Relaxed structures: Pnnm CaBr2(010) on Fm-3m MgO(100)

3 cells of CaBr2(010) on 10 of MgO(100), with [100] along [01-3]; the film is strained by +1.8% and +0.3% in the plane and −1.1% along its normal. The learned potential PET-MAD placed the film on the substrate, for up to three pairs of terminations. DFT then relaxed up to 6 Å on each side of the interface, with the rest of the substrate held and the rest of the film rigid, and the same atoms of each slab alone.

The interface (36 Br, 18 Ca, 90 Mg and 90 O atoms), relaxed in r2SCAN+rVV10:
234
Lattice="2.9591 5.9181 0 -11.8363 5.9181 0 0 0 53.76" pbc="T T F"
O -1.482 1.479 7.274
Mg -2.962 2.959 7.29
Mg -0.003 2.959 7.29
O -7.4 4.438 7.274
O -4.441 4.438 7.274
O -1.482 4.438 7.274
O 1.477 4.438 7.274
Mg -8.88 5.918 7.29
Mg -5.921 5.918 7.29
Mg -2.962 5.918 7.29
Mg -0.003 5.918 7.29
Mg 2.956 5.918 7.29
O -10.359 7.397 7.274
O -7.4 7.397 7.274
O -4.441 7.397 7.274
O -1.482 7.397 7.274
Mg -8.88 8.877 7.29
Mg -5.921 8.877 7.29
Mg -2.962 8.877 7.29
O -7.4 10.357 7.274
Mg -1.482 1.479 9.379
O -2.962 2.958 9.397
O -0.003 2.958 9.397
Mg -7.4 4.439 9.379
Mg -4.441 4.439 9.379
Mg -1.482 4.439 9.379
Mg 1.477 4.439 9.379
O -8.88 5.918 9.397
O -5.921 5.918 9.397
O -2.962 5.918 9.397
O -0.003 5.918 9.397
O 2.956 5.918 9.397
Mg -10.359 7.397 9.379
Mg -7.4 7.397 9.379
Mg -4.441 7.397 9.379
Mg -1.482 7.398 9.379
O -8.88 8.877 9.397
O -5.921 8.877 9.397
O -2.962 8.877 9.397
Mg -7.4 10.357 9.379
O -1.481 1.479 11.491
Mg -2.961 2.959 11.473
Mg -0.002 2.959 11.473
O -7.4 4.438 11.491
O -4.44 4.438 11.491
O -1.481 4.438 11.491
O 1.478 4.438 11.491
Mg -8.879 5.918 11.473
Mg -5.92 5.918 11.473
Mg -2.961 5.918 11.473
Mg -0.002 5.918 11.473
Mg 2.957 5.918 11.473
O -10.359 7.397 11.491
O -7.4 7.397 11.491
O -4.44 7.397 11.491
O -1.481 7.397 11.491
Mg -8.879 8.877 11.473
Mg -5.92 8.877 11.473
Mg -2.961 8.877 11.473
O -7.4 10.356 11.491
O 0 0 13.573
Mg -1.48 1.48 13.573
O -5.918 2.959 13.573
O -2.959 2.959 13.573
O 0 2.959 13.573
Mg -7.398 4.439 13.573
Mg -4.439 4.439 13.573
Mg -1.48 4.439 13.573
Mg 1.479 4.439 13.573
O -8.877 5.918 13.573
O -5.918 5.918 13.573
O -2.959 5.918 13.573
O 0 5.918 13.573
Mg -10.357 7.398 13.573
Mg -7.398 7.398 13.573
Mg -4.439 7.398 13.573
Mg -1.479 7.398 13.573
O -8.877 8.877 13.573
O -5.918 8.877 13.573
Mg -7.398 10.357 13.573
Mg 0 0 15.665
O -1.48 1.48 15.665
Mg -5.918 2.959 15.665
Mg -2.959 2.959 15.665
Mg 0 2.959 15.665
O -7.398 4.439 15.665
O -4.439 4.439 15.665
O -1.48 4.439 15.665
O 1.479 4.439 15.665
Mg -8.877 5.918 15.665
Mg -5.918 5.918 15.665
Mg -2.959 5.918 15.665
Mg 0 5.918 15.665
O -10.357 7.398 15.665
O -7.398 7.398 15.665
O -4.439 7.398 15.665
O -1.479 7.398 15.665
Mg -8.877 8.877 15.665
Mg -5.918 8.877 15.665
O -7.398 10.357 15.665
O 0 0 17.758
Mg -1.48 1.48 17.758
O -5.918 2.959 17.758
O -2.959 2.959 17.758
O 0 2.959 17.758
Mg -7.398 4.439 17.758
Mg -4.439 4.439 17.758
Mg -1.48 4.439 17.758
Mg 1.479 4.439 17.758
O -8.877 5.918 17.758
O -5.918 5.918 17.758
O -2.959 5.918 17.758
O 0 5.918 17.758
Mg -10.357 7.398 17.758
Mg -7.398 7.398 17.758
Mg -4.439 7.398 17.758
Mg -1.479 7.398 17.758
O -8.877 8.877 17.758
O -5.918 8.877 17.758
Mg -7.398 10.357 17.758
Mg -0.002 0.002 19.858
O -1.481 1.481 19.861
Mg -2.959 2.96 19.863
Mg 0 2.961 19.861
O -7.396 4.437 19.858
O -4.439 4.438 19.861
O -1.479 4.439 19.861
O 1.479 4.44 19.859
Mg -8.876 5.919 19.858
Mg -5.917 5.916 19.86
Mg -2.958 5.917 19.863
Mg -0.001 5.919 19.864
O -10.358 7.398 19.857
O -7.397 7.397 19.855
O -4.436 7.396 19.859
O -1.478 7.397 19.863
Mg -8.879 8.877 19.858
Mg -5.916 8.876 19.857
Mg -2.957 8.876 19.864
O -7.397 10.357 19.855
O -5.918 8.872 21.946
O -0.002 0.001 21.951
Mg -1.481 1.48 21.968
O -2.958 2.963 21.963
O 0.006 2.967 21.959
Mg -7.395 4.436 21.967
Mg -4.442 4.431 21.972
Mg -1.476 4.441 21.973
Mg 1.479 4.443 21.968
O -8.872 5.925 21.954
O -5.919 5.917 21.956
O -2.958 5.915 21.959
O 0 5.914 21.972
Mg -10.356 7.397 21.963
Mg -7.398 7.395 21.959
Mg -4.436 7.399 21.966
Mg -1.478 7.399 21.979
O -8.88 8.873 21.952
O -2.958 8.875 21.968
Mg -7.397 10.36 21.952
O -1.465 1.488 24.047
Mg -0.002 2.954 24.041
Mg -11.827 5.92 24.041
Mg -5.92 5.911 24.037
Mg -2.966 5.92 24.028
Mg -8.866 8.878 24.031
Mg -5.919 8.886 24.02
O -7.4 10.354 24.017
Mg -2.958 2.955 24.057
O -7.405 4.443 24.077
O -4.435 4.441 24.093
O -1.481 4.441 24.117
O 1.491 4.43 24.122
Mg -8.883 5.911 24.056
Mg 0.01 5.927 24.098
O -10.351 7.4 24.091
O -7.394 7.4 24.11
O -4.455 7.39 24.073
O -1.482 7.393 24.096
Mg -2.966 8.875 24.108
Br 0.62 6.555 27.109
Br -3.265 8.614 27.159
Br -7.214 10.577 27.237
Ca 2.018 4.401 28.292
Ca -1.919 6.391 28.293
Ca -5.85 8.37 28.322
Br -0.739 3.823 29.185
Br -4.666 5.819 29.19
Br -8.611 7.779 29.194
Br 2.753 5.89 30.59
Br -1.174 7.862 30.591
Br -5.112 9.825 30.622
Ca -1.442 2.395 31.596
Ca -5.382 4.371 31.597
Ca -9.341 6.335 31.587
Br 1.191 2.732 32.765
Br -2.754 4.705 32.765
Br -6.699 6.677 32.765
Br 0.698 6.675 33.809
Br -3.248 8.648 33.809
Br -7.193 10.62 33.809
Ca 2.012 4.374 34.993
Ca -1.934 6.347 34.993
Ca -5.879 8.319 34.993
Br -0.62 4.046 36.175
Br -4.566 6.019 36.175
Br -8.511 7.992 36.175
Br -0.128 0.1 37.221
Br -4.074 2.072 37.221
Br -8.019 4.045 37.221
Ca -1.441 2.402 38.401
Ca -5.386 4.375 38.401
Ca -9.332 6.348 38.401
Br 1.191 2.732 39.583
Br -2.754 4.705 39.583
Br -6.699 6.677 39.583
Br 0.698 6.675 40.627
Br -3.248 8.648 40.627
Br -7.193 10.62 40.627
Ca 2.012 4.37 41.802
Ca -1.934 6.343 41.802
Ca -5.879 8.315 41.802
Br -0.674 3.934 42.824
Br -4.62 5.906 42.824
Br -8.565 7.879 42.824
Br 2.739 5.832 44.168
Br -1.207 7.805 44.168
Br -5.152 9.778 44.168
Ca -1.419 2.45 45.128
Ca -5.364 4.422 45.128
Ca -9.31 6.395 45.128
Br 1.09 2.532 46.421
Br -2.855 4.505 46.421
Br -6.8 6.478 46.421

The strained slab of Pnnm CaBr2(010) alone (36 Br and 18 Ca atoms), relaxed in r2SCAN+rVV10:
54
Lattice="2.9591 5.9181 0 -11.8363 5.9181 0 0 0 33.6" pbc="T T F"
Br 0.644 6.548 7.073
Br -3.296 8.542 7.09
Br -7.249 10.502 7.087
Ca 2.072 4.487 8.373
Ca -1.868 6.472 8.373
Ca -5.811 8.443 8.371
Br -0.676 3.932 9.334
Br -4.613 5.905 9.33
Br -8.557 7.874 9.329
Br -4.078 2.039 10.673
Br 2.822 5.984 10.669
Br -5.068 9.923 10.678
Ca -1.399 2.465 11.7
Ca -5.345 4.438 11.696
Ca -9.291 6.409 11.696
Br 1.234 2.799 12.871
Br -2.712 4.772 12.871
Br -6.657 6.745 12.871
Br 0.74 6.742 13.915
Br -3.206 8.715 13.915
Br -7.151 10.687 13.915
Ca 2.054 4.441 15.099
Ca -1.891 6.414 15.099
Ca -5.837 8.387 15.099
Br -0.578 4.114 16.282
Br -4.523 6.086 16.282
Br -8.469 8.059 16.282
Br -0.086 0.167 17.327
Br -4.031 2.139 17.327
Br -7.976 4.112 17.327
Ca -1.399 2.469 18.508
Ca -5.344 4.442 18.508
Ca -9.29 6.415 18.508
Br 1.234 2.799 19.69
Br -2.712 4.772 19.69
Br -6.657 6.745 19.69
Br 0.74 6.742 20.734
Br -3.206 8.715 20.734
Br -7.151 10.687 20.734
Ca 2.054 4.437 21.909
Ca -1.891 6.41 21.909
Ca -5.837 8.382 21.909
Br -0.632 4.001 22.931
Br -4.577 5.973 22.931
Br -8.523 7.946 22.931
Br 2.781 5.899 24.275
Br -1.165 7.872 24.275
Br -5.11 9.845 24.275
Ca -1.376 2.517 25.235
Ca -5.322 4.489 25.235
Ca -9.267 6.462 25.235
Br 1.133 2.6 26.527
Br -2.813 4.572 26.527
Br -6.758 6.545 26.527
